Relaxed surfaces of Au2CdBi (P-6m2)

Miller indices refer to the conventional cell with roughly a = 4.5 Å, c = 5.6 Å. A slab's termination, or an adsorbate's site, needn't be the most stable one. Unless it was free, the lattice is the bulk crystal's, which may come from another functional.

A (10-10) slab (4 Au, 2 Bi and 2 Cd atoms), relaxed in RPBE with the first 2 atoms held:
8
Lattice="4.5029 0 0 0 5.7483 0 0 0 20.9594" pbc="T T F"
Cd 0 0 9.83
Bi 2.251 2.874 11.13
Bi 0 2.874 7.443
Au 2.251 1.382 8.579
Au 2.251 4.366 8.579
Au 0 1.442 12.452
Au 0 4.306 12.452
Cd 2.251 0 13.269

A (10-10) slab (4 Au, 2 Bi and 2 Cd atoms), relaxed in RPBE with the first 4 atoms held:
8
Lattice="4.5029 0 0 0 5.7483 0 0 0 20.9594" pbc="T T F"
Bi 0 2.874 6.193
Au 2.251 1.382 7.329
Au 2.251 4.366 7.329
Cd 0 0 8.58
Bi 2.251 2.874 10.008
Au 0 1.435 11.263
Au 0 4.313 11.263
Cd 2.251 0 12.071

A (10-10) slab (4 Au, 2 Bi and 2 Cd atoms), relaxed in RPBE with the first 4 atoms held:
8
Lattice="4.5029 0 0 0 5.7483 0 0 0 20.9594" pbc="T T F"
Cd 2.251 0 6.44
Au 0 1.442 7.257
Au 0 4.306 7.257
Bi 2.251 2.874 8.58
Cd 0 0 10.182
Au 2.251 1.407 11.198
Au 2.251 4.341 11.198
Bi 0 2.874 12.373

A (10-10) slab with H added as an adsorbate (8 Au, 4 Bi, 4 Cd and 1 H atoms), relaxed in RPBE with the first 8 atoms held:
17
Lattice="4.5029 5.7483 0 -4.5029 5.7483 0 0 0 20.9594" pbc="T T F"
Cd -2.251 5.748 6.44
Cd 2.251 5.748 6.44
Au 0 1.442 7.257
Au 0 4.306 7.257
Au 0 7.19 7.257
Au 0 10.055 7.257
Bi -2.251 2.874 8.58
Bi 2.251 2.874 8.58
Cd 0.028 5.748 10.09
Cd 4.475 5.748 10.09
Au -2.251 4.27 11.172
Au 2.251 4.354 11.215
Au 2.251 7.143 11.215
Au -2.251 7.227 11.172
H -2.251 5.748 12.132
Bi 0 2.874 12.426
Bi 0 8.622 12.426

A (10-10) slab with H added as an adsorbate (8 Au, 4 Bi, 4 Cd and 1 H atoms), relaxed in RPBE with the first 8 atoms held:
17
Lattice="4.5029 5.7483 0 -4.5029 5.7483 0 0 0 20.9594" pbc="T T F"
Cd -2.251 5.748 6.44
Cd 2.251 5.748 6.44
Au 0 1.442 7.257
Au 0 4.306 7.257
Au 0 7.19 7.257
Au 0 10.055 7.257
Bi -2.251 2.874 8.58
Bi 2.251 2.874 8.58
Cd 0 0.16 10.036
Cd 0 5.555 10.045
Au -2.43 4.359 11.213
Au 2.43 4.359 11.213
Au -2.076 7.114 11.203
Au 2.076 7.114 11.203
Bi 0 2.856 12.209
Bi 0 8.608 12.523
H 0 2.835 14.064

A (10-10) slab with H added as an adsorbate (8 Au, 4 Bi, 4 Cd and 1 H atoms), relaxed in RPBE with the first 8 atoms held:
17
Lattice="4.5029 5.7483 0 -4.5029 5.7483 0 0 0 20.9594" pbc="T T F"
Bi 0 2.874 6.193
Bi 0 8.622 6.193
Au -2.251 4.366 7.329
Au 2.251 4.366 7.329
Au -2.251 7.131 7.329
Au 2.251 7.131 7.329
Cd 0 0 8.58
Cd 0 5.748 8.58
Bi 2.184 2.954 10.041
Bi 1.969 8.596 9.963
Au -0.182 1.454 11.119
Au -0.219 4.3 11.184
Au -0.21 7.124 11.287
Au -0.218 9.948 11.64
Cd 2.065 5.768 12.011
Cd -2.436 5.787 12.135
H 0.812 10.175 12.991
